Relaxed structures from a DFT study of N on Si's site at the 90° Shockley partial in Si (Fd-3m)

They can include metastable forms and reference structures, such as a clean host or a free molecule. Learned potentials proposed many of the starting structures, and made any amorphous part.

The defect in the dipole's cell (NSi575, charge +1), relaxed in r2SCAN:
576
Lattice="18.8602 -18.9094 0.0129 21.0645 18.9094 -0.0214 0 0 15.3992" pbc="T T T"
Si 19.639 -16.145 0.018
Si 21.809 -15.303 0.044
Si 15.076 -12.994 0.015
Si 21.711 -12.923 0.049
Si 17.295 -12.198 0.018
Si 23.91 -12.152 0.023
Si 10.583 -9.862 0.031
Si 17.262 -9.834 0.006
Si 23.822 -9.818 0.044
Si 12.834 -9.05 0.02
Si 26.052 -9.035 0.012
Si 19.518 -6.692 0.005
Si 26.12 -6.698 0.002
Si 8.261 -5.88 0.01
Si 15.072 -5.897 0.002
Si 21.746 -5.904 0.011
Si 28.335 -5.933 0.025
Si 28.381 -3.588 0.033
Si 15.173 -3.536 0.009
Si 21.854 -3.547 0.008
Si 3.679 -2.754 0.019
Si 17.46 -2.808 0.029
Si 24.088 -2.754 0.001
Si 17.751 -0.444 0.03
Si 1.082 0.401 0.029
Si 19.981 0.384 -0.001
Si 20.262 2.738 0.009
Si 34.019 2.709 0.015
Si 7.336 2.795 0.002
Si 13.742 2.892 0.016
Si 29.339 3.433 0.048
Si 22.512 3.538 0.008
Si 15.954 3.596 0.007
Si 36.227 3.551 0.004
Si 29.371 5.831 0.025
Si 16.015 5.934 0.009
Si 22.62 5.898 0.005
Si 31.621 6.647 0.003
Si 18.226 6.706 0.003
Si 24.865 6.676 0.008
Si 24.897 9.045 0.004
Si 11.635 9.061 -0.011
Si 18.245 9.054 0.003
Si 13.844 9.822 0.023
Si 20.455 9.847 -0.002
Si 27.135 9.829 0.016
Si 20.421 12.204 -0.004
Si 27.105 12.206 0.002
Si 16.019 12.942 -0.011
Si 22.631 12.995 -0.005
Si 22.536 15.355 -0.008
Si 18.103 16.135 -0.01
Si 19.469 -9.038 0.102
Si 3.345 -0.394 0.081
Si 7.627 0.432 0.071
Si 13.825 12.156 0.057
Si 30.596 -2.854 0.159
Si 13.349 0.609 0.263
Si 31.136 -0.609 0.663
Si 11.134 0.616 1.254
Si 33.342 -0.597 1.666
Si 11.72 -3.422 1.805
Si 10.576 2.868 1.758
Si 16.328 -16.14 1.941
Si 18.528 -15.348 1.944
Si 18.426 -12.993 1.937
Si 25.021 -12.956 1.925
Si 13.916 -12.245 1.942
Si 27.178 -9.819 1.906
Si 29.398 -9.095 1.925
Si 9.444 -9.039 1.945
Si 29.4 -6.776 1.933
Si 16.168 -6.685 1.939
Si 22.839 -6.689 1.934
Si 9.438 -6.634 1.931
Si 25.054 -5.906 1.929
Si 11.69 -5.821 1.869
Si 25.138 -3.557 1.929
Si 4.833 -3.532 1.949
Si 33.748 -2.89 1.931
Si 20.771 -2.771 1.935
Si 14.058 -2.704 1.909
Si 21.049 -0.413 1.919
Si 27.612 -0.428 1.885
Si 23.32 0.382 1.866
Si 37.71 0.407 1.915
Si 16.969 2.745 1.937
Si 23.623 2.734 1.921
Si 4.071 2.77 1.934
Si 32.743 3.393 1.933
Si 19.194 3.541 1.934
Si 25.917 3.487 1.916
Si 6.224 3.611 1.906
Si 12.711 3.728 1.921
Si 32.734 5.808 1.925
Si 19.297 5.897 1.929
Si 25.992 5.865 1.922
Si 12.733 6.036 1.93
Si 14.949 6.734 1.935
Si 21.522 6.695 1.928
Si 8.339 6.769 1.863
Si 28.276 9.03 1.939
Si 14.949 9.062 1.945
Si 21.555 9.056 1.927
Si 17.15 9.845 1.929
Si 23.782 9.845 1.926
Si 17.116 12.189 1.927
Si 23.756 12.211 1.924
Si 19.308 12.988 1.922
Si 25.979 13.01 1.927
Si 19.21 15.339 1.915
Si 21.395 16.144 1.915
Si 21.08 18.504 1.925
Si 20.589 -12.119 2.007
Si 13.963 -9.86 1.967
Si 16.24 -9.047 1.974
Si 22.722 -9.025 2.005
Si 18.434 -6.013 1.972
Si 31.594 -6.011 2.021
Si 18.544 -3.611 1.979
Si 27.356 -2.785 1.96
Si 7.056 -2.702 1.956
Si 14.53 -0.376 2.01
Si 4.474 0.42 1.999
Si 16.751 0.387 1.963
Si 30.39 2.648 2.034
Si 28.255 6.629 1.961
Si 31.575 -3.685 2.091
Si 6.789 -0.334 2.106
Si 20.443 -9.727 2.2
Si 29.81 0.341 2.324
Si 11.232 -0.341 3.462
Si 34.264 0.355 3.679
Si 9.466 3.684 3.694
Si 26.091 -9.065 3.839
Si 12.797 -9.027 3.847
Si 12.797 -6.629 3.825
Si 24.049 -2.797 3.848
Si 10.659 -2.647 3.753
Si 24.283 -0.43 3.824
Si 36.568 -0.414 3.785
Si 1.102 0.402 3.846
Si 26.504 0.357 3.776
Si 34.011 2.732 3.829
Si 13.684 2.78 3.828
Si 22.525 3.537 3.845
Si 36.244 3.573 3.836
Si 22.63 5.902 3.848
Si 9.448 6.008 3.764
Si 24.878 6.682 3.844
Si 24.914 9.059 3.846
Si 20.413 12.194 3.848
Si 27.148 12.254 3.847
Si 22.62 12.986 3.846
Si 22.518 15.344 3.841
Si 18.107 16.147 3.838
Si 19.647 -16.149 3.869
Si 21.829 -15.343 3.871
Si 21.732 -12.993 3.862
Si 15.111 -12.948 3.858
Si 23.922 -12.191 3.857
Si 17.371 -12.147 3.861
Si 10.563 -9.87 3.864
Si 23.894 -9.849 3.855
Si 17.578 -9.744 3.859
N 19.49 -9.062 3.857
Si 19.513 -7.034 3.857
Si 26.096 -6.74 3.85
Si 21.699 -6.006 3.856
Si 28.311 -6.039 3.854
Si 15.058 -5.872 3.864
Si 8.324 -5.801 3.864
Si 28.33 -3.732 3.864
Si 21.81 -3.614 3.852
Si 34.816 -3.61 3.88
Si 15.129 -3.497 3.869
Si 8.31 -3.385 3.854
Si 3.654 -2.764 3.865
Si 17.426 -2.764 3.866
Si 3.334 -0.402 3.871
Si 17.729 -0.409 3.922
Si 13.43 0.423 3.901
Si 19.997 0.389 3.872
Si 20.274 2.743 3.855
Si 26.983 2.69 3.877
Si 7.293 2.896 3.857
Si 15.903 3.545 3.857
Si 29.36 5.821 3.916
Si 15.993 5.899 3.859
Si 31.614 6.636 3.855
Si 18.208 6.685 3.853
Si 11.64 6.772 3.852
Si 18.235 9.036 3.851
Si 11.63 9.092 3.859
Si 13.851 9.814 3.878
Si 20.445 9.837 3.852
Si 27.156 9.861 3.855
Si 13.84 12.137 3.91
Si 16.018 12.956 3.862
Si 30.464 -2.87 4.026
Si 29.324 3.42 3.98
Si 7.7 0.605 4.123
Si 29.908 -0.618 4.532
Si 9.905 0.609 5.123
Si 20.436 -9.736 5.521
Si 27.694 -0.617 5.522
Si 10.443 2.853 5.628
Si 20.58 -12.129 5.718
Si 13.986 -9.83 5.733
Si 16.257 -9.034 5.746
Si 22.713 -9.043 5.71
Si 18.446 -6.011 5.745
Si 18.558 -3.615 5.739
Si 11.71 -3.433 5.738
Si 33.418 -0.422 5.71
Si 37.697 0.4 5.704
Si 8.353 6.75 5.713
Si 21.101 18.512 5.744
Si 16.303 -16.149 5.787
Si 18.511 -15.36 5.792
Si 18.415 -13.002 5.791
Si 25.019 -12.941 5.794
Si 13.958 -12.198 5.78
Si 27.185 -9.828 5.761
Si 29.393 -9.064 5.796
Si 9.442 -9.045 5.788
Si 16.181 -6.68 5.781
Si 22.822 -6.71 5.781
Si 29.397 -6.743 5.803
Si 9.437 -6.643 5.785
Si 31.602 -6.001 5.844
Si 25.031 -5.941 5.773
Si 11.684 -5.83 5.763
Si 25.086 -3.609 5.777
Si 4.817 -3.549 5.781
Si 27.296 -2.898 5.767
Si 20.784 -2.771 5.774
Si 33.703 -2.789 5.781
Si 7.026 -2.705 5.771
Si 14.019 -2.698 5.818
Si 21.067 -0.415 5.785
Si 4.314 0.414 5.823
Si 16.593 0.393 5.844
Si 23.304 0.395 5.77
Si 16.957 2.739 5.785
Si 23.602 2.747 5.779
Si 4.075 2.781 5.783
Si 19.19 3.533 5.776
Si 25.876 3.525 5.78
Si 32.869 3.515 5.785
Si 6.233 3.634 5.8
Si 12.657 3.582 5.755
Si 12.7 5.927 5.763
Si 19.296 5.894 5.777
Si 25.976 5.892 5.779
Si 32.797 5.888 5.771
Si 14.915 6.69 5.785
Si 21.524 6.686 5.774
Si 28.233 6.665 5.81
Si 14.932 9.031 5.8
Si 21.555 9.047 5.774
Si 28.267 9.051 5.787
Si 17.141 9.814 5.777
Si 23.783 9.833 5.773
Si 17.119 12.157 5.773
Si 23.751 12.199 5.769
Si 19.304 12.987 5.772
Si 25.972 12.995 5.771
Si 19.214 15.345 5.766
Si 21.402 16.148 5.768
Si 31.579 -3.678 5.897
Si 6.523 -0.369 5.884
Si 14.267 -0.337 5.947
Si 30.643 2.683 5.886
Si 31.233 0.373 6.174
Si 9.812 -0.371 7.31
Si 26.778 0.331 7.537
Si 19.468 -9.037 7.621
Si 10.409 -2.679 7.596
Si 24.455 -0.412 7.639
Si 34.517 0.373 7.602
Si 9.462 3.677 7.588
Si 9.437 6 7.641
Si 19.64 -16.145 7.718
Si 21.809 -15.303 7.695
Si 15.076 -12.994 7.715
Si 21.711 -12.924 7.677
Si 17.295 -12.199 7.714
Si 23.91 -12.152 7.701
Si 10.583 -9.861 7.703
Si 17.262 -9.834 7.718
Si 23.823 -9.818 7.673
Si 12.835 -9.05 7.675
Si 26.052 -9.036 7.659
Si 12.82 -6.667 7.671
Si 19.518 -6.691 7.718
Si 26.12 -6.699 7.699
Si 8.261 -5.88 7.71
Si 15.072 -5.897 7.709
Si 21.745 -5.904 7.706
Si 28.335 -5.934 7.722
Si 28.38 -3.589 7.73
Si 34.806 -3.631 7.683
Si 8.184 -3.505 7.699
Si 15.174 -3.536 7.699
Si 21.854 -3.547 7.709
Si 3.679 -2.754 7.721
Si 17.46 -2.808 7.68
Si 24.088 -2.754 7.7
Si 17.751 -0.443 7.696
Si 36.725 -0.408 7.662
Si 1.081 0.401 7.729
Si 19.981 0.384 7.69
Si 20.262 2.738 7.703
Si 27.029 2.693 7.665
Si 34.019 2.708 7.714
Si 7.336 2.795 7.701
Si 13.742 2.893 7.717
Si 29.34 3.434 7.744
Si 22.512 3.538 7.704
Si 15.954 3.597 7.707
Si 36.227 3.551 7.705
Si 29.371 5.832 7.719
Si 16.015 5.934 7.71
Si 22.62 5.899 7.703
Si 31.621 6.648 7.696
Si 11.642 6.739 7.683
Si 18.226 6.706 7.704
Si 24.865 6.677 7.706
Si 24.897 9.045 7.703
Si 11.635 9.061 7.693
Si 18.245 9.054 7.707
Si 13.843 9.821 7.727
Si 20.455 9.847 7.7
Si 27.134 9.829 7.714
Si 20.421 12.204 7.697
Si 27.105 12.206 7.701
Si 16.019 12.941 7.689
Si 22.631 12.995 7.696
Si 22.536 15.355 7.693
Si 18.103 16.135 7.689
Si 3.344 -0.394 7.78
Si 7.627 0.432 7.771
Si 13.825 12.156 7.759
Si 30.595 -2.855 7.855
Si 13.349 0.61 7.963
Si 31.135 -0.61 8.359
Si 11.134 0.617 8.956
Si 33.339 -0.606 9.361
Si 11.724 -3.425 9.503
Si 10.574 2.868 9.461
Si 16.323 -16.145 9.642
Si 18.522 -15.342 9.643
Si 18.421 -12.986 9.637
Si 25.011 -12.951 9.618
Si 13.901 -12.254 9.638
Si 20.623 -12.186 9.629
Si 13.901 -9.862 9.629
Si 20.591 -9.839 9.587
Si 27.146 -9.816 9.591
Si 16.134 -9.058 9.644
Si 29.375 -9.096 9.617
Si 9.453 -9.039 9.634
Si 22.79 -9.038 9.627
Si 29.394 -6.777 9.632
Si 16.166 -6.685 9.644
Si 22.832 -6.69 9.631
Si 9.44 -6.634 9.629
Si 18.411 -5.911 9.643
Si 25.047 -5.907 9.625
Si 11.691 -5.824 9.567
Si 18.523 -3.551 9.641
Si 25.14 -3.556 9.628
Si 33.746 -2.897 9.628
Si 20.772 -2.755 9.63
Si 14.062 -2.704 9.605
Si 21.05 -0.404 9.612
Si 27.613 -0.428 9.583
Si 16.756 0.375 9.649
Si 23.321 0.389 9.563
Si 37.708 0.403 9.615
Si 16.972 2.736 9.63
Si 23.625 2.739 9.618
Si 4.06 2.792 9.62
Si 32.735 3.387 9.63
Si 19.196 3.537 9.631
Si 25.92 3.49 9.614
Si 6.218 3.617 9.601
Si 12.71 3.728 9.623
Si 32.725 5.802 9.62
Si 19.299 5.895 9.628
Si 25.994 5.868 9.62
Si 12.73 6.036 9.633
Si 14.948 6.731 9.637
Si 21.524 6.694 9.628
Si 8.33 6.773 9.557
Si 28.283 9.03 9.632
Si 21.558 9.055 9.627
Si 17.147 9.845 9.632
Si 23.786 9.845 9.627
Si 17.115 12.189 9.628
Si 23.757 12.212 9.624
Si 19.308 12.988 9.623
Si 25.981 13.011 9.627
Si 19.209 15.339 9.615
Si 21.395 16.145 9.616
Si 21.08 18.505 9.625
Si 31.589 -6.013 9.72
Si 4.833 -3.53 9.65
Si 27.357 -2.785 9.657
Si 7.056 -2.698 9.657
Si 14.532 -0.377 9.707
Si 4.468 0.436 9.694
Si 30.386 2.646 9.73
Si 28.258 6.63 9.658
Si 14.945 9.06 9.65
Si 31.571 -3.688 9.789
Si 6.783 -0.328 9.805
Si 29.81 0.339 10.022
Si 11.235 -0.342 11.163
Si 34.25 0.336 11.378
Si 9.458 3.689 11.394
Si 26.071 -9.067 11.539
Si 12.782 -9.029 11.546
Si 26.087 -6.741 11.55
Si 12.793 -6.631 11.524
Si 24.077 -2.758 11.548
Si 10.664 -2.65 11.453
Si 24.297 -0.404 11.524
Si 36.563 -0.417 11.484
Si 1.099 0.41 11.546
Si 26.515 0.37 11.475
Si 33.986 2.703 11.528
Si 13.686 2.778 11.528
Si 22.527 3.538 11.544
Si 36.209 3.531 11.536
Si 22.633 5.903 11.547
Si 9.436 6.014 11.463
Si 24.882 6.683 11.544
Si 24.922 9.06 11.545
Si 20.414 12.194 11.548
Si 27.151 12.254 11.547
Si 22.622 12.988 11.546
Si 22.52 15.347 11.541
Si 18.105 16.145 11.538
Si 19.643 -16.141 11.569
Si 21.824 -15.328 11.57
Si 15.065 -13.012 11.558
Si 21.727 -12.979 11.562
Si 17.287 -12.213 11.561
Si 23.919 -12.189 11.557
Si 10.555 -9.869 11.563
Si 17.264 -9.85 11.558
Si 23.872 -9.85 11.555
Si 19.483 -9.06 11.557
Si 19.524 -6.706 11.556
Si 28.303 -6.04 11.554
Si 15.053 -5.868 11.564
Si 21.745 -5.905 11.556
Si 8.326 -5.801 11.564
Si 28.328 -3.733 11.564
Si 21.851 -3.551 11.551
Si 34.813 -3.613 11.58
Si 15.129 -3.493 11.569
Si 8.312 -3.383 11.554
Si 3.655 -2.754 11.565
Si 17.423 -2.749 11.566
Si 3.334 -0.388 11.571
Si 17.728 -0.402 11.62
Si 13.434 0.421 11.602
Si 19.999 0.391 11.571
Si 20.276 2.743 11.554
Si 26.989 2.699 11.577
Si 7.283 2.902 11.557
Si 15.908 3.532 11.557
Si 29.361 5.822 11.615
Si 15.995 5.89 11.559
Si 31.613 6.636 11.554
Si 18.209 6.682 11.553
Si 11.631 6.773 11.552
Si 18.236 9.034 11.55
Si 11.606 9.093 11.559
Si 13.834 9.812 11.578
Si 20.446 9.836 11.552
Si 27.167 9.861 11.555
Si 13.835 12.136 11.61
Si 16.015 12.953 11.562
Si 30.463 -2.872 11.725
Si 29.327 3.422 11.679
Si 7.697 0.611 11.822
Si 29.908 -0.62 12.23
Si 9.903 0.61 12.819
Si 27.694 -0.616 13.222
Si 10.44 2.855 13.324
Si 11.714 -3.435 13.441
Si 33.413 -0.431 13.414
Si 37.695 0.395 13.404
Si 8.344 6.754 13.418
Si 21.1 18.513 13.443
Si 16.298 -16.155 13.486
Si 18.504 -15.354 13.492
Si 18.41 -12.996 13.49
Si 25.01 -12.935 13.5
Si 13.944 -12.206 13.483
Si 20.614 -12.197 13.495
Si 13.923 -9.831 13.47
Si 20.581 -9.85 13.531
Si 27.153 -9.824 13.476
Si 22.78 -9.056 13.486
Si 29.37 -9.065 13.503
Si 9.451 -9.045 13.498
Si 16.152 -9.044 13.476
Si 16.18 -6.68 13.475
Si 22.814 -6.712 13.483
Si 29.39 -6.744 13.503
Si 9.438 -6.644 13.487
Si 31.597 -6.004 13.544
Si 18.423 -5.91 13.475
Si 25.024 -5.942 13.476
Si 11.685 -5.832 13.465
Si 18.537 -3.555 13.478
Si 25.089 -3.608 13.478
Si 4.818 -3.547 13.479
Si 27.298 -2.898 13.469
Si 20.784 -2.755 13.479
Si 33.701 -2.795 13.484
Si 7.025 -2.7 13.47
Si 14.023 -2.699 13.52
Si 21.067 -0.406 13.491
Si 4.309 0.431 13.528
Si 23.305 0.402 13.472
Si 16.96 2.73 13.491
Si 4.063 2.805 13.497
Si 23.604 2.752 13.481
Si 19.192 3.53 13.478
Si 25.879 3.527 13.481
Si 32.861 3.508 13.486
Si 6.227 3.64 13.504
Si 12.656 3.582 13.453
Si 12.698 5.928 13.46
Si 19.297 5.892 13.477
Si 25.979 5.894 13.481
Si 32.788 5.881 13.475
Si 14.914 6.687 13.482
Si 21.526 6.684 13.474
Si 28.237 6.665 13.512
Si 14.928 9.029 13.495
Si 21.558 9.047 13.473
Si 28.274 9.051 13.493
Si 17.138 9.813 13.474
Si 23.786 9.833 13.471
Si 17.118 12.157 13.472
Si 23.752 12.199 13.468
Si 19.304 12.987 13.471
Si 25.973 12.996 13.469
Si 19.213 15.345 13.465
Si 21.401 16.148 13.466
Si 31.575 -3.68 13.598
Si 6.519 -0.363 13.583
Si 14.27 -0.339 13.649
Si 16.599 0.381 13.556
Si 30.638 2.679 13.588
Si 31.229 0.37 13.876
Si 9.812 -0.37 15.006
Si 26.779 0.331 15.238
Si 10.408 -2.678 15.295
Si 24.455 -0.412 15.339
Si 34.517 0.373 15.3
Si 9.461 3.678 15.286
Si 9.437 6 15.34
Si 12.82 -6.667 15.378
Si 34.805 -3.631 15.385
Si 8.184 -3.505 15.397
Si 36.725 -0.409 15.364
Si 27.029 2.693 15.367
Si 11.642 6.739 15.382
